Relaxed structures: amorphous Ni65Ti35

A learned potential made each cell by melting and quenching, and DFT then relaxed it at 0 K.

A cell of the glass, with its volume free (Ni65Ti35), relaxed in r2SCAN:
100
Lattice="10.7569 0 0 0 10.7569 0 0 0 10.7569" pbc="T T T"
Ti 9.235 1.912 0.159
Ni 3.204 2.937 0.393
Ti 0.978 3.338 0.474
Ti 5.337 1.126 0.589
Ti 5.516 4.075 0.59
Ni 9.737 4.712 0.59
Ti 10.725 7.575 0.737
Ni 9.463 10.443 0.807
Ti 7.886 6.394 1.017
Ni 2.727 7.453 1.272
Ni 4.665 9.283 1.268
Ti 2.763 0.702 1.423
Ni 1.065 5.488 1.588
Ni 7.726 3.68 1.717
Ni 7.437 1.224 1.812
Ti 5.102 6.977 1.849
Ni 0.893 9.794 1.782
Ti 7.186 9.395 1.873
Ni 3.353 4.952 2.007
Ni 0.453 1.41 2.061
Ni 4.274 2.69 2.426
Ti 10.049 3.622 2.678
Ni 9.524 8.685 2.678
Ni 5.703 4.811 2.831
Ni 9.785 6.19 2.801
Ni 4.942 0.367 2.875
Ni 1.029 7.688 3.022
Ti 9.269 0.477 3.109
Ti 3.116 9.153 3.147
Ti 2.107 2.991 3.199
Ti 6.198 2.499 3.632
Ni 3.339 6.837 3.628
Ni 7.629 7.574 3.569
Ni 5.475 8.886 3.694
Ti 7.847 5.18 3.769
Ni 2.389 0.636 3.892
Ti 1.354 5.54 4.047
Ni 7.074 0.218 4.226
Ni 8.438 2.596 4.285
Ni 3.889 4.425 4.278
Ti 0.542 9.791 4.332
Ni 0.128 2.028 4.427
Ni 5.575 6.555 4.539
Ni 3.972 2.172 4.916
Ni 10.061 4.6 4.949
Ni 8.871 9.514 4.976
Ti 9.832 7.247 5.065
Ti 4.81 0.034 5.312
Ni 6.09 4.41 5.417
Ni 1.462 7.741 5.408
Ni 1.939 3.618 5.663
Ti 4.006 8.004 5.805
Ti 6.652 8.482 5.845
Ni 3.138 5.862 5.871
Ni 7.596 6.279 5.947
Ti 9.221 0.934 6.038
Ni 2.543 9.922 5.974
Ni 6.397 2.053 6.105
Ti 1.477 1.308 6.225
Ti 8.2 3.808 6.43
Ni 10.601 3.131 6.77
Ti 4.223 3.799 6.83
Ni 0.088 9.783 6.769
Ni 7.164 10.628 6.75
Ti 1.057 5.469 7.032
Ni 5.379 6.242 7.09
Ni 8.679 8.386 7.147
Ni 3.678 1.332 7.256
Ni 9.478 5.816 7.284
Ni 2.366 7.968 7.532
Ni 4.642 9.681 7.467
Ni 8.251 1.963 8.09
Ni 6.521 3.887 8.073
Ni 10.721 1.244 8.29
Ni 3.22 5.724 8.254
Ti 10.67 7.858 8.311
Ti 5.86 1.16 8.407
Ni 6.743 9.079 8.534
Ti 2.097 10.264 8.48
Ti 1.976 2.92 8.638
Ti 7.372 6.712 8.58
Ti 8.963 10.389 8.694
Ti 9.784 3.83 8.936
Ni 4.455 3.232 9.186
Ti 4.237 7.832 9.331
Ni 0.868 5.281 9.53
Ni 5.378 5.621 9.539
Ni 3.444 1.073 9.718
Ni 9.446 6.318 9.683
Ni 1.837 7.496 9.767
Ni 4.982 10.014 9.83
Ni 0.223 9.509 9.993
Ni 7.712 4.629 10.059
Ni 6.96 2.423 10.173
Ni 8.624 8.511 10.288
Ni 7.275 10.659 10.412
Ni 0.963 0.972 10.491
Ti 3.026 5.401 10.552
Ni 6.323 7.957 10.667
Ni 2.616 9.57 10.734

A cell of the glass, with its volume free (Ni65Ti35), relaxed in r2SCAN:
100
Lattice="10.7591 0 0 0 10.7591 0 0 0 10.7591" pbc="T T T"
Ti 8.122 1.297 0.192
Ti 0.216 4.622 0.19
Ni 6.445 5.028 0.299
Ni 2.875 4.84 0.372
Ni 5.141 9.359 0.461
Ni 8.516 3.469 0.763
Ti 0.524 9.059 0.813
Ti 6.566 7.348 0.936
Ni 9.057 8.256 0.877
Ni 2.087 6.914 1.139
Ni 7.372 9.922 1.123
Ni 5.979 2.815 1.155
Ni 8.727 5.896 1.204
Ti 0.001 1.97 1.325
Ni 9.547 10.652 1.685
Ni 3.436 10.378 1.772
Ti 3.307 2.377 1.906
Ti 5.62 0.626 2.037
Ni 4.155 7.777 2.006
Ni 1.709 4.278 2.28
Ti 0.065 6.477 2.323
Ti 4.354 5.259 2.42
Ni 9.981 3.969 2.526
Ni 1.335 0.36 2.578
Ti 7.138 4.548 2.613
Ni 6.028 8.896 2.85
Ti 2.155 8.639 2.988
Ti 8.022 2.038 3.171
Ti 8.469 8.058 3.165
Ni 10.585 9.287 3.378
Ni 5.4 2.824 3.464
Ni 2.399 6.283 3.496
Ni 7.892 10.431 3.471
Ni 6.665 6.56 3.752
Ni 9.068 5.697 3.874
Ni 10.06 0.78 4.009
Ni 3.472 1.107 3.993
Ti 1.057 2.475 3.957
Ni 4.518 7.281 4.334
Ni 3.061 3.731 4.4
Ni 0.687 4.928 4.354
Ti 4.383 9.708 4.46
Ni 6.039 0.624 4.583
Ni 9.666 3.257 4.807
Ni 5.229 4.82 4.842
Ti 0.183 7.378 4.955
Ni 6.669 8.901 5.139
Ti 1.501 10.484 5.091
Ti 7.512 4.167 5.507
Ni 8.362 7.213 5.538
Ni 2.549 8.251 5.469
Ni 8.161 1.375 5.56
Ti 8.946 9.681 5.596
Ti 3.086 5.876 5.746
Ti 4.899 2.389 5.782
Ni 2.244 1.901 6.019
Ni 9.888 5.467 6.124
Ti 5.988 6.596 6.337
Ti 10.403 1.334 6.514
Ni 3.793 0.141 6.582
Ti 0.959 3.964 6.634
Ni 4.768 8.562 6.724
Ni 0.536 8.992 6.669
Ni 3.546 3.926 7.013
Ni 9.261 3.327 7.245
Ni 1.296 6.611 7.204
Ti 6.399 10.643 7.163
Ni 6.993 2.463 7.25
Ni 5.783 4.394 7.429
Ni 7.97 5.744 7.478
Ni 7.394 8.321 7.516
Ti 9.752 7.458 7.837
Ni 9.61 10.062 7.84
Ni 1.276 0.231 7.935
Ti 2.671 8.844 7.85
Ni 3.864 6.293 8.044
Ni 4.979 1.757 8.221
Ti 2.693 2.087 8.358
Ni 10.367 5.125 8.55
Ni 8.434 1.24 8.562
Ni 1.963 4.42 8.816
Ni 6.119 6.162 8.959
Ni 3.978 10.48 8.962
Ti 5.335 8.368 9.069
Ti 10.617 2.417 9.205
Ni 0.627 8.961 9.176
Ti 8.142 4.245 9.268
Ti 1.956 6.704 9.557
Ti 8.147 9.439 9.627
Ni 6.249 0.203 9.747
Ni 6.504 2.684 9.67
Ti 4.498 4.143 9.662
Ni 8.191 6.884 9.738
Ni 10.276 0.197 10.058
Ni 10.488 6.907 10.41
Ti 2.065 0.345 10.534
Ni 2.93 8.764 10.509
Ni 4.257 1.493 10.596
Ni 1.946 2.773 10.627
Ni 4.406 6.619 10.655

A cell of the glass, with its volume free (Ni65Ti35), relaxed in r2SCAN:
100
Lattice="10.7718 0 0 0 10.7718 0 0 0 10.7718" pbc="T T T"
Ni 8.783 0.651 0.226
Ni 2.641 1.515 0.375
Ti 0.416 0.631 0.577
Ni 0.756 7.575 0.582
Ni 7.544 9.172 0.584
Ni 4.967 2.327 0.656
Ti 8.747 7.132 0.698
Ni 4.81 9.049 0.741
Ni 6.265 0.393 0.929
Ni 10.149 5.329 1.243
Ti 4.919 4.698 1.329
Ti 1.994 5.671 1.322
Ni 1.016 3.272 1.366
Ni 9.901 9.306 1.372
Ni 7.395 5.09 1.481
Ti 7.321 2.638 1.561
Ti 3.915 0.248 1.912
Ti 6.218 7.485 2.017
Ni 3.773 7.25 2.055
Ni 1.505 9.364 2.105
Ni 9.872 1.94 2.282
Ti 8.219 0.081 2.474
Ni 3.419 2.807 2.456
Ni 1.656 1.06 2.67
Ni 5.968 9.725 2.774
Ni 5.658 1.633 3.082
Ti 10.339 7.446 3.059
Ni 8.244 8.644 3.245
Ti 9.323 4.149 3.309
Ni 0.673 5.328 3.358
Ni 3.063 5.26 3.419
Ni 5.504 5.745 3.436
Ni 7.889 6.278 3.449
Ni 10.541 10.54 3.398
Ni 6.889 3.834 3.67
Ni 1.972 7.63 3.731
Ni 3.936 9.041 3.753
Ti 1.474 3.087 3.868
Ni 8.029 1.813 4.065
Ni 1.914 10.105 4.339
Ti 4.521 3.678 4.495
Ti 3.756 0.905 4.677
Ni 6.218 7.96 4.689
Ni 10.183 1.894 4.886
Ti 6.473 10.574 4.884
Ti 4.062 6.8 4.98
Ni 8.851 10.364 5.026
Ni 9.536 5.934 5.119
Ni 10.732 8.659 5.123
Ni 6.181 2.159 5.469
Ti 1.135 6.355 5.544
Ni 0.145 4.111 5.591
Ti 6.91 5.432 5.561
Ti 8.396 7.93 5.794
Ni 8.498 3.536 5.866
Ni 2.603 4.525 5.852
Ni 1.744 2.221 6.132
Ni 4.652 9.303 6.062
Ti 0.364 0.211 6.163
Ti 2.247 8.621 6.371
Ni 2.847 0.08 6.665
Ni 4.005 2.445 6.706
Ni 4.792 4.972 6.745
Ti 8.259 1.182 6.874
Ni 6.997 9.479 7.017
Ni 10.577 7.605 7.309
Ni 9.506 9.673 7.284
Ti 5.228 0.49 7.517
Ti 9.153 5.465 7.539
Ni 3.167 6.517 7.48
Ti 5.54 7.338 7.46
Ti 10.679 2.84 7.578
Ti 6.202 3.26 7.585
Ni 0.782 5.268 7.685
Ni 6.858 5.498 8.204
Ti 2.713 4.015 8.293
Ni 8.463 3.202 8.445
Ni 1.089 9.732 8.362
Ni 8.117 7.713 8.509
Ni 3.57 9.034 8.463
Ti 2.357 0.978 8.753
Ni 10.158 0.901 8.881
Ni 7.987 10.373 8.939
Ti 1.568 7.246 8.991
Ni 4.465 2.488 9.18
Ni 4.701 5.037 9.262
Ni 10.132 6.663 9.487
Ti 6.017 9.186 9.458
Ti 6.861 1.521 9.696
Ti 9.954 9.126 9.723
Ni 1.01 2.643 9.774
Ni 4.425 0.229 10.016
Ni 8.461 5.15 10.022
Ni 0.859 4.933 10.101
Ni 6.57 3.874 10.201
Ni 6.453 6.729 10.324
Ti 4.072 7.013 10.284
Ti 9.598 3.104 10.671
Ti 2.466 9.413 10.702
Ni 3.041 3.852 10.767

A cell of the glass, with its volume free (Ni65Ti35), relaxed in r2SCAN:
100
Lattice="10.7694 0 0 0 10.7694 0 0 0 10.7694" pbc="T T T"
Ni 7.01 6.402 0.305
Ti 9.521 6.356 0.333
Ti 9.2 10.464 0.57
Ni 4.593 7.526 0.664
Ni 2.577 8.812 0.724
Ti 7.378 2.134 0.792
Ti 1.767 6.504 0.76
Ni 5.966 4.147 0.976
Ni 3.643 5.096 1.075
Ni 0.706 10.442 1.083
Ni 8.394 4.383 1.159
Ti 4.098 2.598 1.429
Ni 0.228 4.576 1.41
Ni 2.982 0.398 1.482
Ni 1.668 2.655 1.495
Ti 6.767 8.936 1.516
Ni 5.523 0.584 1.785
Ni 9.836 8.425 1.756
Ti 10.063 2.056 1.89
Ni 4.364 9.286 2.306
Ti 5.649 6.158 2.399
Ni 7.817 0.407 2.505
Ni 8.166 6.766 2.509
Ni 3.21 7.124 2.57
Ni 0.453 6.636 2.799
Ti 1.444 8.983 2.825
Ni 1.27 0.83 3.118
Ni 4.712 4.101 3.224
Ni 7.204 4.361 3.207
Ni 10.051 10.383 3.28
Ti 9.546 4.944 3.356
Ti 2.209 4.988 3.394
Ni 8.144 8.961 3.602
Ni 2.721 2.592 3.664
Ni 0.404 3.176 3.695
Ni 6.067 7.947 3.724
Ti 6.234 2.131 3.756
Ti 3.716 0.516 3.858
Ni 8.753 2.439 3.882
Ni 5.942 10.352 4.058
Ti 3.858 8.501 4.497
Ti 10.108 8.006 4.634
Ni 4.44 6.137 4.74
Ni 1.874 7.218 4.736
Ti 8.363 0.176 4.988
Ti 7.335 6.365 4.991
Ni 1.666 9.786 5.042
Ti 0.299 1.108 5.229
Ni 0.406 5.341 5.171
Ni 6.141 4.247 5.3
Ti 3.924 3.553 5.402
Ni 1.439 3.264 5.875
Ni 7.35 2.372 6.049
Ti 9.585 3.663 5.994
Ni 5.012 1.538 6.11
Ni 5.722 7.976 6.111
Ni 4.063 10.145 6.106
Ni 2.564 1.207 6.182
Ni 8.061 8.529 6.189
Ni 2.639 5.36 6.253
Ni 9.31 6.322 6.315
Ni 10.295 9.714 6.447
Ni 6.573 10.513 6.41
Ni 3.306 7.765 6.815
Ni 9.178 1.085 7.099
Ni 7.455 4.896 7.085
Ti 0.929 7.028 7.106
Ti 4.954 5.852 7.193
Ti 1.874 9.913 7.48
Ni 5.645 3.45 7.596
Ni 0.779 4.457 7.778
Ti 3.273 2.984 7.9
Ti 0.536 1.965 8.025
Ti 5.309 9.335 8.007
Ni 8.6 3.125 8.131
Ti 7.451 7.028 8.225
Ni 9.768 7.947 8.229
Ni 3.815 0.549 8.304
Ti 6.679 1.392 8.28
Ti 8.278 9.84 8.329
Ni 9.307 5.438 8.553
Ni 2.844 5.635 8.629
Ni 10.567 10.489 8.792
Ti 3.16 7.862 9.277
Ti 6.977 4.371 9.542
Ni 0.59 6.172 9.48
Ni 5.131 6.135 9.599
Ni 8.861 1.328 9.652
Ni 4.33 3.979 9.806
Ni 2.079 10.42 9.822
Ni 6.058 8.343 9.886
Ni 2.898 1.842 10.147
Ti 9.852 3.593 10.087
Ti 1.836 3.97 10.144
Ni 5.367 1.918 10.157
Ti 0.342 8.603 10.172
Ni 0.511 1.566 10.405
Ni 8.384 8.392 10.393
Ni 6.912 10.655 10.378
Ti 4.471 10.324 10.578

A cell of the glass, with its volume free (Ni65Ti35), relaxed in r2SCAN:
100
Lattice="10.7567 0 0 0 10.7567 0 0 0 10.7567" pbc="T T T"
Ti 3.581 6.207 0.047
Ti 9.739 7.281 0.051
Ti 6.417 2.488 0.21
Ti 8.131 4.945 0.334
Ni 2.181 0.657 0.438
Ti 0.644 2.749 0.422
Ni 10.498 0.447 0.484
Ni 5.667 4.991 0.84
Ni 7.367 7.196 0.839
Ti 0.938 9.216 0.987
Ni 8.956 9.282 1.087
Ti 3.504 3.144 1.163
Ti 5.201 8.078 1.226
Ni 6.549 10.014 1.373
Ti 1.189 5.639 1.552
Ni 2.744 7.826 1.763
Ti 8.846 1.545 1.96
Ni 9.962 3.938 1.961
Ni 7.481 3.677 2.137
Ti 3.917 10.556 2.155
Ni 5.865 1.455 2.337
Ni 3.922 5.809 2.358
Ni 8.867 6.036 2.449
Ti 1.353 1.028 2.611
Ni 1.545 3.476 2.679
Ni 10.497 7.734 2.662
Ni 6.273 6.303 2.85
Ni 10.095 10.228 2.914
Ti 7.882 8.35 3.051
Ti 5.342 3.815 3.3
Ni 7.593 0.029 3.399
Ni 3.596 2.096 3.437
Ni 1.694 9.283 3.351
Ni 5.547 9.652 3.729
Ni 10.524 2.554 3.84
Ni 1.743 6.794 3.788
Ni 2.953 4.588 4.021
Ti 4.036 7.729 4.024
Ni 7.46 2.421 4.113
Ti 10.646 5.172 4.198
Ti 7.747 5.029 4.326
Ni 3.205 10.642 4.595
Ni 0.79 0.349 4.826
Ti 9.25 0.904 4.842
Ti 5.572 1.185 4.939
Ni 8.926 7.169 4.852
Ni 5.206 5.51 5.008
Ni 6.391 7.637 5.024
Ti 10.665 8.786 4.977
Ti 2.047 2.503 5.299
Ni 9.124 3.435 5.509
Ni 4.33 3.335 5.635
Ti 7.531 9.686 5.722
Ni 2.354 8.373 5.776
Ti 2.759 5.682 6.046
Ni 0.562 6.723 6.011
Ni 6.744 3.618 6.156
Ti 4.585 9.495 6.282
Ni 0.572 4.185 6.424
Ni 7.891 1.525 6.593
Ni 10.75 1.875 6.63
Ni 9.319 5.577 6.583
Ni 3.709 1.239 6.693
Ni 9.931 10.335 6.725
Ti 6.969 6.043 6.824
Ni 4.57 7.158 6.821
Ti 1.765 10.625 6.921
Ni 6.008 0.273 7.359
Ni 5.007 4.806 7.428
Ti 9.038 7.939 7.506
Ni 2.754 3.646 7.585
Ni 6.577 8.41 7.551
Ni 0.56 8.514 7.703
Ti 8.957 3.663 7.935
Ti 5.304 2.458 8.013
Ni 8.098 10.267 8.184
Ti 0.589 5.832 8.264
Ti 2.757 8.2 8.298
Ni 3.277 5.879 8.517
Ni 3.787 10.547 8.605
Ni 0.5 3.185 8.662
Ti 10.106 0.979 8.814
Ni 7.471 1.725 8.878
Ni 8.589 6.029 8.929
Ni 6.874 4.122 9.07
Ti 2.587 1.924 9.17
Ni 4.869 8.264 9.24
Ni 1.419 10.179 9.312
Ti 6.083 6.361 9.415
Ni 9.977 9.306 9.514
Ni 4.425 3.938 9.722
Ni 7.644 8.517 9.743
Ti 5.993 10.357 9.752
Ni 2.086 4.421 10.055
Ni 1.387 7.253 10.195
Ni 10.439 4.912 10.308
Ni 9.038 2.723 10.443
Ni 8.186 0.349 10.604
Ni 4.45 1.13 10.741
Ni 3.366 9.335 10.717

A cell of the glass, with its volume free (Ni65Ti35), relaxed in r2SCAN:
100
Lattice="10.7443 0 0 0 10.7443 0 0 0 10.7443" pbc="T T T"
Ni 4.131 3.597 0.006
Ni 10.143 1.614 0.141
Ti 1.591 0.483 0.227
Ni 7.743 0.681 0.373
Ni 8.056 5.698 0.426
Ni 4.009 10.399 0.588
Ni 3.981 6.038 0.681
Ti 9.663 9.709 0.742
Ti 10.409 6.47 0.799
Ni 1.274 8.892 1.021
Ni 7.251 3.405 1.087
Ni 9.894 3.973 1.15
Ti 5.662 1.533 1.204
Ti 6.531 9.368 1.164
Ti 2.052 4.656 1.27
Ni 3.195 1.965 1.591
Ni 8.455 7.755 1.718
Ni 6.026 6.845 1.833
Ni 3.835 8.205 1.842
Ni 1.871 6.82 2.105
Ti 8.748 1.798 2.239
Ni 0.277 0.147 2.317
Ti 0.753 2.54 2.329
Ti 5.146 4.354 2.279
Ti 8.167 5.185 2.714
Ti 2.591 10.22 2.702
Ni 8.82 10.101 2.869
Ni 4.904 10.216 2.89
Ni 0.08 5.357 3.021
Ti 0.023 8.184 3.047
Ni 6.875 0.571 3.125
Ni 3.95 6.162 3.244
Ni 2.946 3.704 3.342
Ni 6.821 3.026 3.528
Ni 7.065 8.699 3.456
Ti 4.534 1.806 3.863
Ni 9.35 3.48 3.858
Ni 2.282 8.137 3.954
Ni 2.157 1.44 4.075
Ni 6.525 6.296 4.131
Ni 8.86 7.133 4.145
Ti 4.867 8.249 4.155
Ni 10.217 1.178 4.325
Ni 0.876 3.519 4.609
Ni 0.919 10.079 4.676
Ni 4.971 4.467 4.815
Ti 2.13 5.629 4.758
Ti 9.238 9.423 5.12
Ni 3.376 10.064 5.074
Ti 7.952 1.412 5.22
Ni 5.871 10.607 5.313
Ti 10.101 5.406 5.388
Ni 0.402 7.684 5.495
Ti 7.486 4.311 5.638
Ni 3.142 3.207 5.719
Ni 6.946 8.374 5.744
Ni 5.778 2.404 5.797
Ni 3.188 7.601 5.966
Ni 9.759 2.891 6.132
Ti 1.137 1.673 6.186
Ti 5.541 6.322 6.317
Ni 8.258 6.58 6.46
Ti 3.808 1.017 6.637
Ni 9.794 0.459 6.786
Ti 1.605 9.42 6.921
Ni 1.041 4.329 6.974
Ni 3.284 5.351 6.956
Ti 4.901 9.022 7.056
Ni 9.637 8.563 7.414
Ni 7.644 2.732 7.526
Ti 7.576 10.152 7.456
Ti 5.081 3.668 7.706
Ni 9.434 4.694 7.718
Ni 5.855 1.023 7.789
Ti 0.708 6.603 7.759
Ni 2.648 2.937 8.044
Ni 7.06 5.152 8.066
Ni 6.784 7.854 8.07
Ni 2.94 7.517 8.25
Ni 1.757 0.758 8.412
Ti 10.716 2.581 8.553
Ni 4.949 6.304 8.613
Ni 3.766 10.163 8.662
Ti 10.363 10.387 8.927
Ni 8.449 1.079 8.999
Ti 8.766 6.701 9.01
Ti 2.794 5.061 9.288
Ni 1.834 9.271 9.461
Ti 3.955 1.516 9.628
Ni 6.014 10.081 9.591
Ni 6.278 2.468 9.687
Ni 0.255 4.939 9.674
Ni 10.605 8.06 9.703
Ni 8.266 9.148 9.653
Ti 8.578 3.606 9.814
Ti 4.279 8.194 10.17
Ti 5.964 5.007 10.299
Ni 1.662 2.838 10.388
Ni 1.863 6.946 10.398
Ni 6.628 7.487 10.374
